Relaxed structures from a DFT study of the asymmetric 80° grain boundary (1 0 1)/(1 -1 0) in MnP-type NiSi

They can include metastable forms and reference structures, such as a clean host or a free molecule. Learned potentials proposed many of the starting structures, and made any amorphous part.

A form of the boundary (128 Ni and 128 Si atoms), relaxed in r2SCAN:
256
Lattice="8.2657 0 -0.0021 2.9212 12.2901 -0.0025 3.9597 1.3847 30.1028" pbc="T T T"
Ni 2.453 1.908 0.684
Ni 6.62 1.948 0.741
Ni 9.353 5.027 0.658
Ni 5.275 5.051 0.721
Ni 3.866 8.186 0.731
Ni 7.949 8.167 0.681
Ni 6.608 11.247 0.698
Ni 10.799 11.248 0.739
Si 3.154 5.974 0.836
Si 4.515 2.854 0.871
Si 10.007 9.084 0.882
Si 8.677 12.112 0.962
Si 8.683 1.057 1.529
Si 7.337 4.106 1.511
Si 5.932 7.232 1.518
Si 4.579 10.35 1.525
Si 1.509 3.364 2.204
Si 8.413 6.492 2.182
Si 7.016 9.587 2.226
Si 2.783 0.305 2.353
Si 4.323 4.619 2.809
Si 2.914 7.765 2.844
Si 5.691 1.53 2.902
Ni 2.201 5.539 2.933
Si 9.875 10.838 2.881
Ni 3.562 2.44 2.996
Ni 6.395 5.55 3.018
Ni 5.004 8.684 3.032
Ni 9.085 8.677 3.03
Ni 7.751 2.456 3.086
Ni 7.76 11.703 3.137
Ni 3.663 11.745 3.166
Ni 4.218 6.454 4.267
Ni 5.599 3.346 4.373
Ni 8.413 6.466 4.416
Ni 2.853 9.566 4.425
Ni 1.513 3.381 4.457
Si 6.339 7.421 4.509
Ni 7.048 9.611 4.484
Ni 6.88 0.255 4.594
Si 7.662 4.295 4.608
Ni 2.755 0.293 4.651
Si 4.927 10.42 4.713
Si 8.933 1.241 4.81
Si 2.174 5.557 5.187
Si 3.563 2.449 5.251
Si 9.027 8.778 5.336
Si 7.8 11.629 5.53
Si 4.62 4.807 5.784
Si 3.203 7.792 5.833
Si 5.891 1.784 6.076
Si 10.267 10.846 6.167
Ni 5.326 7 6.435
Si 8.852 3.128 6.621
Si 7.411 6.012 6.559
Ni 2.63 3.945 6.729
Ni 6.705 3.867 6.684
Ni 9.47 7.007 6.696
Si 6.298 9.152 6.678
Ni 4.076 9.709 6.7
Ni 7.945 1.129 6.94
Si 4.774 12.084 6.901
Ni 3.876 1.008 7.026
Ni 7.316 11.001 7.756
Si 8.369 8.546 7.933
Ni 4.707 5.032 7.959
Ni 3.454 7.335 8.039
Si 9.165 12.261 8.041
Ni 11.278 11.361 8.15
Si 3.881 2.96 8.327
Si 10.174 5.505 8.261
Ni 1.809 2.009 8.463
Ni 5.99 2.14 8.539
Si 5.791 6.983 8.546
Ni 8.042 6.38 8.82
Ni 5.204 10.314 8.835
Si 6.854 4.356 8.983
Si 11.28 9.247 8.997
Ni 9.301 10.242 9.028
Si 6.075 12.455 9.168
Si 8.078 1.978 9.511
Si 3.768 6 9.82
Si 7.221 10.096 9.876
Ni 9.024 4.137 9.982
Ni 4.891 4.006 10.186
Ni 4.635 8.128 10.214
Ni 8.197 12.225 10.16
Ni 12.346 12.418 10.216
Ni 8.636 8.272 10.342
Si 2.723 2.935 10.54
Si 10.421 11.265 10.631
Si 6.726 7.144 10.745
Si 5.305 1.987 10.989
Si 9.073 6.143 10.992
Si 4.538 10.289 11.049
Ni 3.289 0.891 11.497
Ni 7.023 5.008 11.502
Ni 10.803 9.146 11.51
Ni 7.372 0.998 11.568
Ni 2.799 5.011 11.577
Ni 6.55 9.146 11.768
Si 8.309 3.1 11.937
Si 3.767 7.171 12.08
Si 7.492 11.275 12.125
Si 9.496 0.742 12.445
Si 4.958 4.824 12.397
Si 8.738 8.988 12.509
Ni 10.417 2.84 12.872
Ni 6.238 2.887 12.913
Ni 9.966 7.016 12.937
Ni 9.639 11.074 12.942
Ni 5.889 6.933 12.974
Ni 5.423 11.103 13.023
Si 4.211 1.757 13.419
Si 7.96 5.875 13.409
Si 11.671 9.971 13.466
Si 6.645 0.835 13.842
Si 10.375 4.91 13.82
Si 5.83 9.011 13.949
Ni 4.177 3.822 14.321
Ni 8.351 3.783 14.256
Ni 3.826 7.889 14.349
Ni 7.925 7.934 14.393
Ni 7.548 11.992 14.361
Ni 11.637 12.036 14.379
Si 9.658 1.856 14.809
Si 5.098 5.923 14.856
Si 8.849 10.07 14.891
Si 6.298 3.605 15.207
Si 10.048 7.751 15.242
Si 5.489 11.819 15.289
Ni 3.509 1.639 15.719
Ni 7.599 1.683 15.737
Ni 7.221 5.741 15.705
Ni 11.32 5.786 15.749
Ni 6.796 9.891 15.842
Ni 10.969 9.853 15.777
Si 9.317 4.663 16.149
Si 4.771 8.765 16.278
Si 8.502 12.84 16.256
Si 3.475 3.704 16.632
Si 7.187 7.8 16.689
Si 10.935 11.917 16.679
Ni 9.723 2.572 17.075
Ni 9.258 6.742 17.124
Ni 5.508 2.6 17.156
Ni 5.181 6.659 17.161
Ni 4.73 10.835 17.226
Ni 8.908 10.788 17.185
Si 6.408 4.687 17.589
Si 10.189 8.851 17.701
Si 5.651 12.932 17.653
Si 7.655 2.4 17.973
Si 11.38 6.504 18.018
Si 6.838 10.575 18.161
Ni 8.596 4.529 18.33
Ni 12.348 8.664 18.522
Ni 7.775 12.677 18.531
Ni 4.343 4.529 18.589
Ni 8.124 8.667 18.596
Ni 11.858 12.784 18.601
Si 10.609 3.386 19.049
Si 6.073 7.532 19.106
Si 9.841 11.687 19.109
Si 8.42 6.531 19.353
Si 4.726 2.41 19.467
Si 12.424 10.739 19.558
Ni 6.51 5.403 19.757
Ni 2.8 1.257 19.882
Ni 6.95 1.45 19.938
Ni 10.511 5.546 19.884
Ni 10.256 9.669 19.913
Ni 6.123 9.538 20.116
Si 7.926 3.579 20.222
Si 11.379 7.675 20.278
Si 7.069 11.697 20.587
Si 9.072 1.22 20.931
Ni 5.846 3.433 21.07
Si 3.867 4.428 21.101
Si 8.292 9.319 21.116
Ni 9.943 3.361 21.263
Ni 7.105 7.295 21.278
Si 9.355 6.692 21.552
Ni 9.157 11.535 21.559
Ni 13.337 11.666 21.635
Si 4.973 8.17 21.837
Si 11.265 10.715 21.772
Ni 3.869 2.313 21.948
Si 5.982 1.414 22.057
Ni 11.693 6.34 22.059
Ni 10.44 8.643 22.139
Si 6.777 5.129 22.165
Ni 7.831 2.673 22.342
Ni 11.271 12.667 23.072
Si 10.373 1.59 23.198
Ni 7.202 12.546 23.158
Ni 11.07 3.966 23.399
Si 8.849 4.523 23.42
Ni 5.677 6.668 23.402
Ni 12.517 9.729 23.369
Ni 8.441 9.808 23.414
Si 7.736 7.663 23.539
Si 6.294 10.547 23.477
Ni 9.82 6.675 23.664
Si 4.88 2.828 23.931
Si 9.256 11.891 24.022
Si 11.943 5.883 24.266
Si 10.527 8.868 24.314
Si 7.347 2.046 24.568
Si 6.119 4.897 24.762
Si 11.584 11.226 24.847
Si 12.973 8.117 24.911
Si 6.214 12.434 25.288
Si 10.219 3.255 25.385
Ni 12.391 13.382 25.447
Si 7.484 9.38 25.49
Ni 8.267 13.42 25.505
Ni 8.099 4.064 25.615
Si 8.807 6.253 25.589
Ni 13.633 10.294 25.641
Ni 12.293 4.109 25.673
Ni 6.734 7.209 25.682
Ni 9.548 10.329 25.725
Ni 10.929 7.221 25.832
Ni 11.484 1.93 26.932
Ni 7.386 1.971 26.961
Ni 7.395 11.219 27.013
Ni 6.062 4.997 27.068
Ni 10.142 4.991 27.066
Ni 8.751 8.125 27.08
Ni 11.584 11.235 27.102
Si 5.272 2.837 27.217
Ni 12.946 8.136 27.165
Si 9.456 12.144 27.196
Si 12.233 5.91 27.254
Si 10.824 9.056 27.29
Si 12.364 13.37 27.745
Si 8.131 4.087 27.872
Si 6.734 7.183 27.916
Si 13.637 10.311 27.894
Si 10.567 3.325 28.573
Si 9.215 6.443 28.58
Si 7.81 9.569 28.587
Si 6.464 12.618 28.569
Si 6.469 1.562 29.136
Si 5.14 4.591 29.216
Si 10.632 10.821 29.227
Si 11.993 7.701 29.262
Ni 4.348 2.427 29.36
Ni 8.538 2.428 29.401
Ni 7.197 5.508 29.417
Ni 11.281 5.488 29.367
Ni 5.793 8.648 29.44
Ni 9.872 8.624 29.377
Ni 8.526 11.727 29.357
Ni 12.694 11.767 29.414
